Relaxed surfaces of BaBeF4SiO2 (P-1)

Miller indices refer to the conventional cell with roughly a = 8.9 Å, b = 5.2 Å, c = 21.9 Å, alpha = 89.0°, beta = 92.0°, gamma = 90.2°. A slab's termination, or an adsorbate's site, needn't be the most stable one. Unless it was free, the lattice is the bulk crystal's, which may come from another functional.

A (001) slab (8 Ba, 8 Be, 32 F, 16 O and 8 Si atoms), relaxed in r2SCAN with the first 32 atoms held:
72
Lattice="5.2542 0 0 0.0545 8.9834 0 0 0 35.5663" pbc="T T F"
F 3.524 2.666 14.381
F 3.233 5.257 14.721
Ba 1.159 1.643 15.25
Be 3.633 3.904 15.289
F 5.229 8.257 15.252
F 2.66 8.419 15.357
F 5.066 3.926 15.929
Be 3.984 8.467 16.139
Ba 1.379 6.215 16.398
F 2.593 3.649 16.46
F 4.067 0.896 16.783
F 3.961 7.304 17.18
F 1.322 1.598 17.839
F 1.328 8.024 18.41
Ba 3.917 2.811 18.648
F 0.13 5.136 18.705
F 2.62 5.262 18.794
Be 1.305 0.493 18.915
Be 1.358 4.975 19.651
F 0.061 0.733 19.81
F 2.565 0.701 19.8
Ba 4.025 7.302 19.893
F 1.427 3.525 20.158
F 1.256 6.064 20.735
F 4.053 2.919 21.312
F 3.881 5.459 21.889
Ba 1.284 1.681 22.155
F 2.744 8.283 22.248
F 5.248 8.251 22.237
Be 3.951 4.009 22.396
Be 4.004 8.491 23.132
F 2.688 3.721 23.254
O 4.009 0.239 7.944
O 0.352 2.326 7.901
O 1.438 8.898 7.932
O 1.968 4.399 7.962
O 4.593 4.743 7.969
O 3.008 6.812 7.955
Si 0.164 0.828 8.454
Si 0.556 3.817 8.474
Si 3.184 5.312 8.51
Si 2.838 8.319 8.482
O 0.176 0.845 10.07
O 0.555 3.769 10.084
O 3.174 5.315 10.118
O 2.828 8.341 10.094
Si 0.165 0.829 11.673
Si 0.561 3.822 11.691
Si 3.187 5.316 11.742
Si 2.845 8.327 11.708
O 4.016 0.264 12.212
O 1.955 4.401 12.234
O 4.607 4.735 12.22
O 3.009 6.83 12.245
O 1.443 8.926 12.249
O 0.401 2.316 12.267
F 5.179 3.845 23.339
Ba 1.396 6.166 23.398
F 3.981 0.961 23.636
F 3.982 7.388 24.211
F 1.341 1.68 24.869
F 1.217 8.087 25.248
F 2.744 5.361 25.597
Ba 3.943 2.768 25.654
Be 1.341 0.51 25.9
F 0.264 5.069 26.058
F 2.693 0.532 26.631
Be 1.681 5.084 26.743
F 0.122 0.715 26.826
Ba 4.2 7.332 26.781
F 2.069 3.73 27.297
F 1.741 6.324 27.662
